Relaxed structures: Si0.78125Ge0.125Sn0.09375/Si0.46875Ge0.53125 on Ge(001)

Each layer is strained to the substrate's lattice, and an alloy is one quasirandom cell.

A superlattice of the two layers (Ge35Si56Sn5), relaxed in r2SCAN:
96
Lattice="7.9903 0 0 0 7.9903 0 0 0 32.8247" pbc="T T T"
Si 4.148 7.986 0.594
Si 7.844 7.979 0.634
Ge 4.035 4.018 0.702
Si 7.952 4.024 0.751
Si 1.983 4.079 2.001
Sn 2.008 7.914 1.957
Si 6.006 4.009 2.128
Si 5.988 7.981 2.08
Si 5.993 1.991 3.418
Ge 2.025 5.894 3.527
Si 5.971 6 3.451
Sn 1.989 2.097 3.562
Si 4.157 1.981 4.879
Si 7.819 2.003 4.902
Si 4.039 5.997 4.85
Ge 7.949 5.977 4.871
Si 4.04 0.007 6.185
Si 7.949 0.032 6.204
Ge 4.061 3.981 6.211
Si 7.933 3.954 6.228
Si 1.998 0.123 7.441
Si 1.977 3.873 7.476
Si 6.021 4.001 7.601
Si 5.997 7.981 7.573
Si 1.994 1.986 8.899
Si 5.999 2.01 8.883
Sn 1.986 6.005 8.906
Si 6.002 5.979 8.878
Si 4.024 1.992 10.205
Si 7.963 2.01 10.237
Si 4.153 6.006 10.286
Si 7.829 5.986 10.32
Si 4.166 0.018 11.525
Si 7.825 0.013 11.543
Ge 4.037 3.988 11.619
Si 7.946 3.995 11.626
Si 1.972 4.075 12.895
Sn 2.005 7.905 12.852
Si 5.991 0.033 13.025
Si 6.016 3.965 13.035
Si 5.973 5.985 14.318
Si 5.997 2.005 14.399
Ge 2.02 5.887 14.427
Sn 1.986 2.091 14.456
Si 4.054 5.963 15.724
Ge 7.931 5.97 15.748
Si 4.127 2.012 15.819
Si 7.852 2.005 15.845
Ge 4.054 7.964 17.106
Ge 7.931 0.001 17.164
Ge 4.033 4.008 17.151
Ge 7.955 3.981 17.197
Si 2.011 3.993 18.482
Ge 2.013 7.984 18.487
Ge 5.978 3.989 18.623
Si 5.975 7.988 18.562
Ge 2.03 2.026 19.869
Si 5.959 1.953 19.908
Ge 2.025 5.957 19.883
Ge 5.964 6.033 19.959
Si 4.012 1.991 21.252
Ge 7.969 1.99 21.253
Ge 0.014 5.994 21.311
Si 3.98 5.994 21.3
Si 0.032 0.014 22.636
Si 3.96 0.012 22.58
Si 4.023 3.98 22.575
Si 7.963 3.977 22.63
Si 2.012 0.033 23.934
Ge 5.976 0.027 23.936
Ge 2.013 3.962 23.933
Si 5.977 3.967 23.934
Si 2.028 1.967 25.288
Si 5.961 2.027 25.295
Ge 2.028 6.027 25.293
Ge 5.961 5.961 25.301
Ge 0.008 1.998 26.617
Si 3.986 1.996 26.617
Ge 0.002 5.996 26.679
Si 3.992 5.998 26.675
Ge 4.025 0.02 28.011
Ge 3.946 3.98 27.993
Ge 7.959 0.022 28.064
Ge 0.046 3.978 28.057
Ge 2.009 0.013 29.425
Si 5.978 0.045 29.424
Si 2.016 3.989 29.44
Ge 5.973 3.955 29.365
Ge 5.96 5.992 30.706
Ge 2.026 2.023 30.835
Si 5.964 2.006 30.765
Ge 2.026 5.975 30.815
Si 4.05 6.005 32.135
Ge 7.931 5.975 32.146
Si 4.056 2.002 32.154
Ge 7.929 2.03 32.177
